Relaxed point defects in BaYCuTe3 (Cmcm)

Each is one defect in a periodic cell, named by the atoms that it adds and removes. Nearby atoms may have rearranged, and its site needn't be the most stable one. Unless it was free, the lattice is the bulk crystal's, which may come from another functional.

One Te vacancy (Ba8Cu8Te23Y8, charge +2), relaxed in r2SCAN:
47
Lattice="-6.6526 -7.465 0 4.4351 0 11.4331 -11.0876 7.465 0" pbc="T T T"
Te -11.021 -2.033 0.679
Te -2.286 -2.003 0.711
Te -8.889 5.409 0.664
Cu -15.522 -0.516 2.82
Te -8.882 0.941 2.821
Te -4.446 0.94 2.833
Te -13.277 0.953 2.84
Ba -11.08 3.69 2.826
Ba -6.664 3.707 2.759
Te -6.645 -6.452 2.85
Cu -11.074 -0.589 2.885
Cu -2.197 -0.515 2.879
Ba -8.929 -3.829 2.991
Ba -4.36 -3.841 2.957
Cu -6.662 0.3 3.986
Te -11.17 -2.132 5.021
Te -6.635 -2.088 4.986
Te -2.156 -2.075 5.022
Te -8.885 5.394 4.976
Y -13.343 -0.058 5.705
Y -8.99 -0.134 5.746
Y 0.029 -0.028 5.708
Y -4.325 -0.087 5.787
Te -6.659 1.883 6.299
Te -11.092 1.956 6.331
Te -4.444 -5.457 6.393
Te -2.194 2.007 6.4
Ba -2.156 -3.733 8.337
Ba -8.897 3.763 8.374
Ba -6.661 -3.706 8.543
Cu -6.628 0.454 8.51
Ba -4.449 3.721 8.495
Te -8.888 -1.049 8.586
Te 0.021 -0.974 8.639
Cu -11.097 0.507 8.553
Cu -2.214 0.495 8.558
Cu 2.253 0.546 8.598
Te -6.66 6.443 8.574
Te -4.392 -1.057 8.661
Te -6.785 2.117 10.602
Te -4.263 -5.249 10.696
Te -11.1 2.092 10.679
Te -2.213 1.924 10.775
Y -4.709 0.224 11.35
Y -13.254 0.003 11.417
Y -8.939 -0.007 11.416
Y 0.305 0.267 11.353

One Ba vacancy (Ba7Cu8Te24Y8, charge -2), loosely relaxed in r2SCAN:
47
Lattice="-6.6526 -7.465 0 4.4351 0 11.4331 -11.0876 7.465 0" pbc="T T T"
Y -13.29 -0.04 0.023
Y -8.897 -0.015 0.029
Y -4.459 -0.013 0.032
Y -11.059 7.447 0.007
Te -6.666 -2.07 0.699
Te -11.111 -2.016 0.714
Te -2.204 -2.036 0.711
Te -8.864 5.477 0.691
Cu -15.532 -0.456 2.843
Te -8.774 1.053 2.85
Ba -10.932 3.718 2.844
Te -6.709 -6.415 2.855
Ba -9.036 -3.739 2.858
Ba -4.433 -3.748 2.856
Cu -6.661 -0.563 2.867
Cu -10.973 -0.461 2.874
Cu -2.335 -0.483 2.866
Te -4.521 1.024 2.861
Te -13.268 1.059 2.853
Te -6.672 -2.082 5.022
Te -11.11 -2.018 5.018
Te -2.201 -2.044 5.01
Te -8.872 5.469 4.992
Y -13.305 -0.041 5.667
Y -8.88 -0.013 5.667
Y -4.451 -0.024 5.697
Y 0.025 -0.022 5.708
Te -4.433 -5.43 6.417
Te -11.088 2.037 6.41
Te -6.635 1.998 6.446
Te -2.22 2.011 6.393
Ba -8.833 3.731 8.522
Ba -6.665 -3.72 8.592
Ba -2.221 -3.734 8.568
Te -4.428 -1.051 8.572
Te -8.873 -1.02 8.573
Te 0.01 -1.046 8.576
Cu -11.089 0.497 8.56
Cu -6.634 0.497 8.581
Cu -2.21 0.482 8.551
Cu 2.208 0.493 8.563
Ba -4.447 3.739 8.571
Te -6.657 6.451 8.565
Te -4.444 -5.455 10.727
Te -11.075 2.041 10.708
Te -6.652 2.041 10.731
Te -2.221 1.994 10.681

One Y vacancy (Ba8Cu8Te24Y7, charge -3), relaxed in r2SCAN:
47
Lattice="-6.6526 -7.465 0 4.4351 0 11.4331 -11.0876 7.465 0" pbc="T T T"
Y -13.377 0.018 0.048
Y -8.869 -0.001 0.002
Te -2.358 -2.069 0.73
Te -11.062 -2.011 0.739
Te -6.681 -2.018 0.71
Te -8.739 5.393 0.738
Te -6.675 -6.563 2.708
Ba -11.1 3.902 2.687
Ba -8.832 -3.871 2.784
Ba -4.478 -3.867 2.806
Cu -15.49 -0.501 2.861
Cu -11.059 -0.497 2.889
Cu -6.721 -0.484 2.863
Cu -2.272 -0.532 2.865
Te -13.255 1.023 2.932
Te -4.484 1.008 2.852
Te -8.891 1.074 2.869
Ba -6.644 3.759 2.876
Te -2.248 -2.053 5.027
Te -11.05 -2.043 5.036
Te -6.676 -2.04 4.997
Te -8.87 5.431 5.041
Y -0.012 0.043 5.576
Y -8.869 0.021 5.73
Y -4.437 -0.021 5.703
Y -13.292 -0.042 5.858
Te -4.433 -5.432 6.396
Te -6.63 2.042 6.44
Te -2.258 2.043 6.399
Te -11.057 2.053 6.41
Te -0.05 -1.023 8.503
Cu -2.246 0.497 8.545
Ba -6.665 -3.756 8.556
Te -4.414 -1.072 8.566
Te -8.822 -1.007 8.582
Cu -11.036 0.533 8.572
Cu -6.586 0.484 8.572
Cu 2.185 0.501 8.576
Ba -8.83 3.866 8.629
Ba -2.2 -3.902 8.748
Ba -4.469 3.875 8.65
Te -6.632 6.563 8.725
Te -4.565 -5.394 10.698
Te -6.623 2.019 10.724
Te -2.244 2.012 10.694
Te -10.946 2.07 10.706
Y 0.07 -0.019 11.388

One Y vacancy (Ba8Cu8Te24Y7, charge -2, atomic moments summing to 0.7 μB), relaxed in r2SCAN:
47
Lattice="-6.6526 -7.465 0 4.4351 0 11.4331 -11.0876 7.465 0" pbc="T T T"
Y -8.872 0 0
Y -13.334 0.001 0.055
Te -2.359 -2.084 0.693
Te -11.052 -2.027 0.736
Te -6.679 -2.027 0.709
Te -8.741 5.401 0.723
Te -6.688 -6.611 2.679
Ba -11.099 3.888 2.697
Ba -8.849 -3.862 2.807
Ba -4.48 -3.873 2.818
Cu -2.295 -0.565 2.839
Cu -15.483 -0.509 2.85
Te -4.49 0.996 2.849
Cu -11.056 -0.499 2.878
Cu -6.727 -0.497 2.861
Te -13.252 1.017 2.926
Te -8.892 1.069 2.865
Ba -6.635 3.753 2.881
Te -2.251 -2.055 5.015
Te -11.054 -2.035 5.036
Te -6.675 -2.042 4.997
Te -8.869 5.436 5.043
Y -0.013 0.04 5.583
Y -8.867 0.021 5.727
Y -4.438 -0.021 5.708
Y -13.293 -0.04 5.85
Te -4.438 -5.437 6.391
Te -6.631 2.04 6.436
Te -2.25 2.036 6.4
Te -11.056 2.055 6.42
Te -0.052 -1.013 8.509
Ba -6.665 -3.751 8.554
Te -4.413 -1.07 8.569
Te -8.816 -0.995 8.588
Cu -6.578 0.497 8.574
Cu -2.25 0.5 8.557
Cu 2.179 0.51 8.586
Cu -11.012 0.565 8.597
Ba -8.816 3.873 8.617
Ba -4.466 3.863 8.628
Ba -2.214 -3.889 8.737
Te -6.617 6.611 8.754
Te -4.564 -5.399 10.711
Te -6.627 2.027 10.727
Te -2.254 2.027 10.699
Te -10.946 2.082 10.744
Y 0.032 0 11.382

One Cu vacancy (Ba8Cu7Te24Y8, charge -1), relaxed in r2SCAN:
47
Lattice="-6.6526 -7.465 0 4.4351 0 11.4331 -11.0876 7.465 0" pbc="T T T"
Y -13.298 -0.014 0.018
Y -8.848 -0.017 0.024
Y -4.457 -0.009 0.021
Te -6.651 -2.058 0.608
Te -11.102 -2.033 0.72
Te -2.203 -2.029 0.708
Te -8.873 5.427 0.717
Te -6.623 -6.426 2.854
Ba -8.834 -3.686 2.858
Ba -4.475 -3.637 2.865
Cu -15.523 -0.499 2.868
Cu -11.136 -0.462 2.864
Cu -2.186 -0.479 2.873
Te -8.93 1.018 2.859
Te -4.358 1.041 2.853
Te -13.349 1.053 2.866
Ba -6.641 3.643 2.852
Ba -11.092 3.705 2.867
Te -11.106 -2.035 5.009
Te -2.202 -2.029 5.023
Te -8.862 5.423 5.012
Te -6.662 -2.062 5.113
Y -13.297 -0.003 5.716
Y -8.864 -0.02 5.692
Y -4.453 -0.018 5.678
Y 0.02 0.003 5.712
Te -4.403 -5.436 6.419
Te -11.087 2.025 6.43
Te -6.657 2.028 6.4
Te -2.215 2.012 6.41
Ba -6.645 -3.701 8.516
Ba -2.218 -3.696 8.642
Te -8.884 -1.021 8.582
Te -4.436 -0.997 8.57
Te 0.019 -1.022 8.567
Cu -11.098 0.496 8.58
Cu -6.665 0.498 8.557
Cu -2.199 0.495 8.569
Cu 2.239 0.484 8.552
Ba -8.87 3.728 8.57
Ba -4.43 3.722 8.559
Te -6.643 6.419 8.575
Te -4.45 -5.46 10.706
Te -11.067 2.014 10.74
Te -6.651 2.023 10.716
Te -2.209 2.039 10.716
Y -2.22 -7.46 11.429

One interstitial Te atom (Ba8Cu8Te25Y8, charge -2), relaxed in r2SCAN:
49
Lattice="-6.6526 -7.465 0 4.4351 0 11.4331 -11.0876 7.465 0" pbc="T T T"
Y -6.689 -7.239 0.022
Y -13.36 0.062 0.059
Y -8.878 0.201 0.062
Te -8.846 3.169 0.42
Te -11.166 -1.999 0.7
Te -6.661 -2.024 0.665
Te -2.064 -2.049 0.711
Te -8.976 6.158 1.211
Ba -4.401 -3.703 2.756
Ba -8.937 -3.576 2.812
Cu -2.174 -0.501 2.841
Te -4.407 0.982 2.835
Cu -11.198 -0.597 2.922
Cu -6.553 -0.583 2.869
Ba -6.672 3.653 2.884
Te -6.772 -6.229 2.958
Te -13.177 1.178 2.98
Ba -10.951 3.762 2.962
Te -8.866 0.738 3.059
Cu -15.511 0.006 3.398
Te -6.616 -2.157 5.033
Te -2.208 -2.052 4.993
Te -11.177 -2.127 5.092
Te -8.818 5.471 5.118
Y -4.445 -0.086 5.704
Y -0.005 0 5.727
Y -13.261 0.01 5.805
Y -8.913 -0.181 5.852
Te -6.696 1.915 6.304
Te -2.235 1.991 6.309
Te -11.035 1.994 6.45
Te -4.407 -5.458 6.464
Cu -6.857 0.211 8.293
Cu -2.148 0.294 8.281
Ba -6.647 -3.701 8.458
Te 0.081 -1.131 8.516
Ba -4.456 3.441 8.509
Ba -8.845 3.76 8.46
Ba -2.205 -3.695 8.563
Te -4.453 -1.03 8.599
Cu -11.067 0.503 8.621
Cu 2.297 0.466 8.611
Te -9.041 -1.233 8.675
Te -6.587 6.419 8.674
Te -6.931 1.8 10.321
Te -1.86 1.755 10.387
Te -4.477 -5.354 10.687
Te -11.088 2.185 10.667
Y 0.107 -0.129 11.412

One interstitial Ba atom (Ba9Cu8Te24Y8, charge +2), relaxed in r2SCAN:
49
Lattice="-6.6526 -7.465 0 4.4351 0 11.4331 -11.0876 7.465 0" pbc="T T T"
Y -13.326 0.164 0.031
Te -9.023 5.667 0.584
Te -6.636 -2.041 0.663
Te -2.209 -1.999 0.654
Te -11.066 -1.882 0.809
Ba -6.802 3.394 1.125
Te -4.503 1.088 2.748
Te -6.67 -6.403 2.763
Ba -8.867 -3.728 2.811
Ba -4.443 -3.739 2.8
Cu -6.659 -0.468 2.786
Cu -15.447 -0.396 2.808
Cu -2.251 -0.438 2.787
Ba -11.048 3.803 2.821
Te -13.267 1.127 2.868
Te -8.797 1.105 2.882
Cu -11.077 -0.356 2.952
Ba -6.541 3.424 4.427
Te -6.68 -2.013 4.945
Te -2.196 -2.02 4.895
Te -8.893 5.599 4.977
Te -10.955 -1.863 5.112
Y -4.392 -0.124 5.626
Y -0.037 0.096 5.604
Y -13.259 0.162 5.709
Y -8.812 0.038 5.815
Te -2.335 2.074 6.197
Te -4.429 -5.374 6.311
Te -10.977 2.115 6.423
Te -6.567 1.719 6.98
Cu -2.241 0.164 7.955
Ba -6.682 -3.733 8.273
Te 0.048 -1.071 8.412
Ba -2.2 -3.744 8.529
Te -4.44 -1.187 8.524
Cu 2.181 0.577 8.487
Te -6.672 6.546 8.511
Cu -11.044 0.561 8.563
Ba -4.455 3.878 8.588
Te -8.871 -1.035 8.675
Ba -8.849 3.795 8.706
Cu -6.601 0.214 9.098
Te -2.212 1.652 10.064
Te -4.579 -5.34 10.629
Te -11.11 2.109 10.714
Te -6.543 2.097 10.88
Y -2.355 -7.294 11.323
Y 0.046 -0.089 11.3
Y -4.406 -0.083 11.395

One interstitial Y atom (Ba8Cu8Te24Y9, charge +3), loosely relaxed in r2SCAN:
49
Lattice="-6.6526 -7.465 0 4.4351 0 11.4331 -11.0876 7.465 0" pbc="T T T"
Y -6.766 -7.336 0.005
Y -4.298 -0.146 0.018
Y -13.321 0.015 0.039
Y -8.849 2.876 0.501
Te -11.213 -2.166 0.734
Te -6.573 -2.149 0.711
Te -2.12 -2.106 0.769
Te -8.913 5.674 1.023
Te -8.871 0.992 2.722
Cu -11.139 -0.519 2.771
Cu -6.605 -0.541 2.806
Te -4.47 1.026 2.774
Te -6.662 -6.45 2.892
Ba -8.849 -3.809 2.871
Ba -4.416 -3.786 2.938
Cu -2.258 -0.519 2.883
Te -13.244 1.058 2.893
Cu -15.479 -0.305 3.237
Ba -11.184 3.821 3.323
Ba -6.545 3.797 3.262
Te -6.698 -2.001 4.971
Te -11.015 -1.903 5.012
Te -2.283 -1.954 5.1
Te -8.831 5.486 5.206
Y -4.489 0.034 5.612
Y 0.013 0.051 5.747
Y -8.84 0.036 5.76
Y -13.283 0.09 5.799
Te -2.22 2.036 6.294
Te -4.412 -5.403 6.43
Te -6.7 2.055 6.363
Te -11.034 2.057 6.473
Ba -4.435 3.846 8.127
Cu -6.618 0.342 8.336
Cu -2.275 0.374 8.295
Te -4.445 -1.115 8.428
Ba -6.676 -3.748 8.467
Ba -2.199 -3.746 8.604
Te -8.865 -1.014 8.598
Te -0.01 -0.995 8.57
Cu -11.048 0.525 8.637
Cu 2.239 0.525 8.588
Ba -8.88 3.839 8.62
Te -6.616 6.488 8.643
Te -2.202 1.819 10.508
Te -6.642 1.872 10.484
Te -4.506 -5.399 10.732
Te -11.06 2.03 10.788
Y -4.448 -0.501 11.311

One interstitial Y atom (Ba8Cu8Te24Y9, charge +2, atomic moments summing to 0.6 μB), relaxed in r2SCAN:
49
Lattice="-6.6526 -7.465 0 4.4351 0 11.4331 -11.0876 7.465 0" pbc="T T T"
Y -6.748 -7.367 0.006
Y -4.341 -0.142 0.027
Y -13.301 -0.014 0.035
Y -8.846 2.867 0.447
Te -11.228 -2.174 0.732
Te -6.579 -2.156 0.706
Te -2.128 -2.101 0.773
Te -8.912 5.656 1.035
Ba -8.869 -3.787 2.849
Cu -11.132 -0.512 2.756
Cu -6.611 -0.543 2.793
Te -8.869 1.021 2.76
Te -4.464 1.026 2.796
Te -6.66 -6.436 2.891
Ba -4.416 -3.774 2.916
Cu -2.252 -0.511 2.886
Te -13.246 1.07 2.887
Cu -15.476 -0.303 3.229
Ba -11.172 3.818 3.318
Ba -6.541 3.787 3.255
Te -6.701 -2.008 4.968
Te -11.028 -1.918 5.008
Te -2.276 -1.967 5.092
Te -8.824 5.484 5.205
Y -4.483 0.016 5.641
Y -8.852 0.034 5.733
Y 0.012 0.049 5.75
Y -13.277 0.089 5.789
Te -2.218 2.05 6.301
Te -4.41 -5.398 6.449
Te -6.692 2.055 6.362
Te -11.041 2.064 6.479
Ba -4.428 3.839 8.113
Cu -6.625 0.335 8.336
Cu -2.26 0.371 8.299
Ba -6.652 -3.719 8.487
Te -4.439 -1.103 8.459
Ba -2.197 -3.734 8.629
Te -8.88 -1.028 8.581
Te 0 -1.014 8.571
Cu -11.062 0.507 8.63
Cu 2.242 0.51 8.594
Ba -8.907 3.833 8.606
Te -6.621 6.465 8.628
Te -2.153 1.837 10.491
Te -6.682 1.881 10.473
Te -4.492 -5.416 10.738
Te -11.061 2.01 10.785
Y -4.459 -0.396 11.381

Te in place of one Ba atom (Ba7Cu8Te25Y8, charge +2), loosely relaxed in r2SCAN:
48
Lattice="-6.6526 -7.465 0 4.4351 0 11.4331 -11.0876 7.465 0" pbc="T T T"
Y -13.312 0.042 0.078
Te -6.647 -2.008 0.619
Te -2.241 -1.971 0.684
Te -8.795 5.448 0.679
Te -10.942 -1.782 0.783
Ba -8.949 -3.794 2.715
Ba -11.043 3.771 2.7
Te -6.644 -6.51 2.844
Ba -4.48 -3.738 2.759
Cu -6.701 -0.551 2.803
Cu -15.47 -0.543 2.835
Te -4.54 1.042 2.821
Cu -2.27 -0.494 2.879
Te -8.876 0.998 2.888
Te -13.33 1.104 2.893
Cu -11.33 -0.545 2.977
Te -7.016 3.179 3.925
Te -8.732 5.337 4.926
Te -11.186 -2.141 4.986
Te -6.7 -2.079 4.957
Te -2.184 -2.115 4.968
Y -4.377 -0.131 5.563
Y -8.987 -0.186 5.742
Y -13.227 0.05 5.718
Y -0.148 0.074 5.713
Te -4.461 -5.509 6.336
Te -2.295 2.044 6.337
Te -11.001 2.034 6.384
Te -6.704 1.899 6.464
Ba -6.608 -3.721 8.44
Ba -2.234 -3.776 8.525
Te -4.397 -0.974 8.487
Te -0.037 -1.018 8.51
Cu -11.078 0.534 8.544
Cu 2.188 0.487 8.527
Te -6.645 6.471 8.548
Te -8.846 -1.001 8.62
Cu -2.188 0.607 8.554
Ba -4.412 3.817 8.608
Ba -8.896 3.804 8.657
Cu -6.615 0.192 9.031
Te -4.433 -5.416 10.673
Te -11.086 2.052 10.713
Te -6.617 2.111 10.698
Te -2.124 2.156 10.668
Y -4.256 0.12 11.302
Y -13.276 0.006 11.402
Y 0.002 0.05 11.353

Te in place of one Ba atom (Ba7Cu8Te25Y8, charge -2), relaxed in r2SCAN:
48
Lattice="-6.6526 -7.465 0 4.4351 0 11.4331 -11.0876 7.465 0" pbc="T T T"
Y -6.626 -7.367 0.008
Y -4.421 -0.006 0.004
Y -13.269 0.038 0.054
Te -6.61 -2.107 0.642
Te -8.885 5.65 0.636
Te -11.092 -1.997 0.691
Te -2.148 -1.996 0.69
Ba -4.398 -3.692 2.837
Cu -2.295 -0.448 2.846
Te -8.881 0.61 2.844
Te -4.493 0.992 2.839
Ba -10.854 3.736 2.833
Te -6.695 -6.331 2.859
Ba -9.034 -3.717 2.871
Cu -11.452 -0.684 2.892
Cu -6.515 -0.721 2.872
Cu -15.557 -0.389 2.86
Te -13.305 1.118 2.881
Te -7.637 3.046 2.86
Te -2.145 -2.019 4.985
Te -6.618 -2.12 5.078
Te -11.079 -2.001 5.082
Te -8.866 5.634 5.078
Y -4.402 -0.02 5.648
Y -13.269 0.026 5.709
Y 0.032 0.062 5.704
Y -8.796 -0.011 5.812
Te -4.376 -5.367 6.436
Te -2.225 2.044 6.405
Te -10.993 2.063 6.398
Te -6.579 1.994 6.487
Te -4.396 -1.086 8.518
Cu -2.202 0.478 8.544
Ba -8.791 3.789 8.52
Ba -6.647 -3.75 8.575
Ba -2.144 -3.714 8.563
Te -8.815 -1.014 8.635
Te 0.053 -1.009 8.556
Cu -10.999 0.543 8.562
Cu -6.562 0.511 8.609
Cu 2.256 0.54 8.564
Ba -4.4 3.773 8.577
Te -6.6 6.513 8.58
Te -4.441 -5.383 10.711
Te -2.192 1.993 10.651
Te -11.014 2.116 10.69
Te -6.578 2.07 10.746
Y -4.386 -0.026 11.31

Te in place of one Ba atom (Ba7Cu8Te25Y8, charge -4), loosely relaxed in r2SCAN:
48
Lattice="-6.6526 -7.465 0 4.4351 0 11.4331 -11.0876 7.465 0" pbc="T T T"
Y -17.703 0.018 0.026
Y -4.458 -0.128 0.058
Y -8.888 0.004 0.063
Te -2.117 -2.121 0.631
Te -11.165 -1.821 0.609
Te -6.756 -2.15 0.689
Te -8.83 5.599 0.668
Cu -15.564 -0.375 2.847
Te -13.264 1.171 2.848
Te -6.156 3.536 2.824
Ba -10.815 3.755 2.826
Te -6.77 -6.396 2.872
Ba -9.433 -3.803 2.853
Ba -4.479 -3.694 2.852
Cu -2.296 -0.763 2.862
Cu -6.788 -0.706 2.878
Cu -10.921 -0.383 2.865
Te -4.487 0.645 2.888
Te -8.722 1.082 2.851
Te -8.818 5.57 5.016
Te -6.759 -2.164 5.057
Te -2.128 -2.162 5.079
Te -11.124 -1.808 5.127
Y -4.451 -0.154 5.721
Y -8.846 0.026 5.66
Y 0.02 -0.038 5.705
Y -13.279 0.105 5.687
Te -2.258 1.939 6.416
Te -6.57 1.997 6.383
Te -11.046 2.121 6.427
Te -4.489 -5.389 6.452
Cu -11.051 0.549 8.547
Cu -6.624 0.539 8.545
Ba -4.403 3.748 8.53
Ba -8.782 3.757 8.46
Ba -2.25 -3.724 8.576
Te -4.474 -1.091 8.604
Te 0.012 -1.063 8.58
Te -8.859 -0.975 8.571
Cu -2.249 0.448 8.599
Cu 2.2 0.493 8.566
Te -6.627 6.514 8.559
Ba -6.729 -3.744 8.655
Te -4.499 -5.481 10.745
Te -2.197 1.96 10.718
Te -11.103 2.128 10.681
Te -6.598 2.132 10.671
Y -8.837 0.127 11.408

Te in place of one Ba atom (Ba7Cu8Te25Y8, charge +1, atomic moments summing to 0.7 μB), relaxed in r2SCAN:
48
Lattice="-6.6526 -7.465 0 4.4351 0 11.4331 -11.0876 7.465 0" pbc="T T T"
Y -17.685 -0.017 0.004
Y -13.291 0.014 0.071
Te -6.641 -2.062 0.609
Te -2.187 -2.041 0.676
Te -10.974 -1.87 0.727
Te -8.772 5.425 0.759
Te -6.687 -6.44 2.84
Ba -8.971 -3.775 2.784
Ba -4.46 -3.734 2.786
Cu -6.631 -0.611 2.797
Cu -2.315 -0.514 2.832
Te -8.882 0.864 2.826
Te -4.489 0.999 2.791
Ba -10.986 3.775 2.848
Cu -11.317 -0.584 2.903
Cu -15.543 -0.484 2.87
Te -13.309 1.107 2.869
Te -7.316 3.146 3.782
Te -11.181 -2.096 5.001
Te -6.674 -2.074 4.992
Te -2.164 -2.068 4.979
Te -8.855 5.588 5.087
Y -4.353 -0.087 5.534
Y -8.983 -0.177 5.74
Y -13.233 0.082 5.72
Y -0.078 0.104 5.704
Te -6.729 1.98 6.317
Te -4.429 -5.418 6.383
Te -10.997 2.061 6.383
Te -2.275 2.062 6.377
Te -4.41 -0.995 8.443
Ba -6.627 -3.753 8.535
Ba -2.19 -3.751 8.549
Te -0.026 -0.988 8.518
Cu -11.053 0.543 8.547
Cu 2.211 0.5 8.541
Te -8.85 -1.016 8.613
Cu -2.213 0.582 8.573
Ba -8.894 3.828 8.631
Ba -4.399 3.791 8.59
Te -6.62 6.487 8.559
Cu -6.618 0.248 8.877
Te -4.401 -5.442 10.703
Te -11.058 2.038 10.715
Te -6.611 2.069 10.658
Te -2.155 2.095 10.708
Y -4.284 0.036 11.27
Y 0.026 0 11.384

Te in place of one Ba atom (Ba7Cu8Te25Y8, charge -1, atomic moments summing to 0.6 μB), relaxed in r2SCAN:
48
Lattice="-6.6526 -7.465 0 4.4351 0 11.4331 -11.0876 7.465 0" pbc="T T T"
Y -6.617 -7.405 0.016
Y -4.412 -0.018 0.001
Y -13.234 0.034 0.055
Te -6.615 -2.099 0.633
Te -11.045 -1.975 0.71
Te -2.159 -2.016 0.686
Te -8.835 5.561 0.668
Ba -4.418 -3.707 2.841
Cu -6.544 -0.683 2.846
Cu -2.305 -0.475 2.845
Te -8.827 0.731 2.825
Te -4.497 0.997 2.816
Te -6.681 -6.38 2.86
Ba -9.012 -3.747 2.864
Cu -11.441 -0.67 2.893
Cu -15.56 -0.461 2.865
Te -13.319 1.099 2.886
Te -7.644 3.237 2.909
Ba -10.973 3.77 2.878
Te -6.636 -2.099 5.049
Te -2.172 -2.015 5.003
Te -11.06 -1.985 5.065
Te -8.844 5.607 5.107
Y -4.414 -0.007 5.626
Y -13.241 0.042 5.726
Y 0.021 0.064 5.718
Y -8.798 -0.026 5.82
Te -4.378 -5.378 6.437
Te -6.609 2.027 6.414
Te -2.226 2.047 6.41
Te -10.988 2.065 6.406
Te -4.407 -1.069 8.489
Ba -4.396 3.769 8.55
Ba -6.632 -3.752 8.575
Ba -2.158 -3.728 8.578
Te -8.809 -1.021 8.633
Te 0.038 -1.005 8.563
Cu -11.004 0.527 8.554
Cu -6.591 0.52 8.551
Cu -2.218 0.497 8.567
Cu 2.26 0.527 8.562
Ba -8.801 3.79 8.56
Te -6.592 6.493 8.588
Te -4.429 -5.419 10.724
Te -6.568 2.048 10.714
Te -2.185 2.016 10.691
Te -11.012 2.07 10.702
Y -4.358 -0.036 11.277

Te in place of one Ba atom (Ba7Cu8Te25Y8, charge -3, atomic moments summing to 0.6 μB), loosely relaxed in r2SCAN:
48
Lattice="-6.6526 -7.465 0 4.4351 0 11.4331 -11.0876 7.465 0" pbc="T T T"
Y -4.482 -0.075 0.001
Y -17.71 0.016 0.021
Y -8.877 0.039 0.047
Y -13.273 0.07 0.01
Te -11.093 -1.833 0.594
Te -6.748 -2.124 0.662
Te -2.161 -2.074 0.65
Te -8.851 5.549 0.68
Ba -4.48 -3.672 2.841
Cu -15.551 -0.405 2.839
Ba -10.872 3.736 2.823
Te -6.734 -6.386 2.865
Ba -9.295 -3.794 2.863
Cu -6.836 -0.719 2.876
Cu -2.2 -0.652 2.858
Cu -10.977 -0.42 2.868
Te -4.526 0.658 2.874
Te -8.79 1.041 2.866
Te -13.292 1.147 2.856
Te -5.988 3.403 2.86
Te -8.844 5.535 5
Te -6.743 -2.142 5.077
Te -2.169 -2.113 5.05
Te -11.079 -1.826 5.148
Y -8.84 0.045 5.696
Y 0.014 -0.024 5.695
Y -13.286 0.056 5.678
Y -4.46 -0.117 5.751
Te -4.472 -5.406 6.436
Te -6.582 2.003 6.419
Te -2.26 1.965 6.387
Te -11.07 2.112 6.424
Ba -8.807 3.756 8.482
Ba -4.418 3.768 8.533
Ba -6.716 -3.731 8.618
Ba -2.252 -3.736 8.589
Te -4.464 -1.073 8.609
Te -0.003 -1.064 8.555
Te -8.864 -0.978 8.589
Cu -11.06 0.546 8.555
Cu -6.627 0.539 8.566
Cu -2.247 0.469 8.56
Cu 2.186 0.495 8.569
Te -6.644 6.505 8.564
Te -4.497 -5.47 10.74
Te -2.213 1.985 10.672
Te -11.089 2.1 10.702
Te -6.621 2.125 10.7

Te in place of one Y atom (Ba8Cu8Te25Y7, charge +1), loosely relaxed in r2SCAN:
48
Lattice="-6.6526 -7.465 0 4.4351 0 11.4331 -11.0876 7.465 0" pbc="T T T"
Y -13.243 0.004 0.012
Y -8.873 -0.005 0.008
Y -4.499 -0.015 0.004
Te -0.004 -0.009 0.013
Te -2.186 -2.021 0.647
Te -11.089 -2.053 0.735
Te -6.664 -2.062 0.72
Te -8.901 5.499 0.71
Te -6.671 -6.515 2.821
Ba -8.882 -3.772 2.881
Ba -4.448 -3.768 2.893
Cu -2.303 -0.568 2.896
Cu -15.445 -0.52 2.941
Cu -11.085 -0.507 2.886
Cu -6.665 -0.515 2.865
Te -13.284 1.034 2.871
Te -8.87 1.016 2.864
Te -4.451 0.995 2.86
Ba -11.08 3.732 2.904
Ba -6.643 3.698 2.928
Te -2.242 -2.071 5.038
Te -6.674 -2.042 5.025
Te -11.095 -2.021 5.061
Te -8.837 5.43 5.083
Y -0.019 -0.052 5.746
Y -13.29 0.039 5.708
Y -8.865 0.007 5.725
Y -4.442 -0.023 5.726
Te -4.473 -5.444 6.369
Te -6.633 2.025 6.425
Te -2.214 2.008 6.386
Te -11.066 2.053 6.416
Ba -6.663 -3.713 8.52
Ba -2.225 -3.748 8.545
Cu 2.151 0.503 8.503
Te -8.857 -1.01 8.59
Te -4.439 -1.031 8.587
Te -0.022 -1.046 8.578
Cu -11.017 0.54 8.55
Cu -6.642 0.501 8.588
Cu -2.222 0.495 8.557
Ba -8.867 3.75 8.555
Ba -4.422 3.755 8.568
Te -6.639 6.493 8.632
Te -4.405 -5.511 10.737
Te -6.643 2.049 10.733
Te -2.219 2.036 10.712
Te -11.128 2.003 10.802

Te in place of one Y atom (Ba8Cu8Te25Y7, charge -1), loosely relaxed in r2SCAN:
48
Lattice="-6.6526 -7.465 0 4.4351 0 11.4331 -11.0876 7.465 0" pbc="T T T"
Te -2.628 -2.169 0.584
Te -11.088 -1.967 0.693
Te -6.683 -1.992 0.682
Te -8.444 5.34 0.665
Te -11.133 6.549 0.991
Ba -8.897 -3.705 2.713
Cu -2.349 -0.589 2.741
Cu -15.397 -0.543 2.789
Cu -6.658 -0.496 2.846
Te -8.849 1.032 2.842
Ba -11.077 3.681 2.796
Ba -4.482 -3.802 2.897
Cu -11.065 -0.476 2.859
Te -13.281 1.028 2.916
Te -4.447 1.02 2.852
Te -6.694 -6.392 2.987
Ba -6.589 3.697 2.989
Te -2.231 -2.049 4.945
Te -11.046 -2.015 5.027
Te -6.685 -2.034 4.996
Te -8.881 5.436 4.987
Y -8.868 0.04 5.717
Y -4.43 -0.03 5.708
Y -0.016 -0.06 5.819
Y -13.296 -0.032 5.832
Te -4.469 -5.462 6.398
Te -11.084 2.05 6.392
Te -6.61 2.036 6.397
Te -2.224 2.028 6.355
Ba -6.664 -3.698 8.54
Cu -2.22 0.529 8.509
Ba -8.842 3.819 8.501
Ba -4.437 3.909 8.476
Te -4.396 -1.053 8.552
Te -0.094 -1.082 8.593
Te -8.805 -0.943 8.571
Cu -11.048 0.547 8.583
Cu -6.557 0.525 8.574
Cu 2.118 0.48 8.577
Ba -2.234 -3.921 8.729
Te -6.658 6.561 8.68
Te -2.297 2.091 10.638
Te -4.583 -5.395 10.696
Te -10.967 2.104 10.724
Te -6.563 2.139 10.685
Y -4.44 0.028 11.396
Y -0.084 0.141 11.373
Y -8.808 0.179 11.41
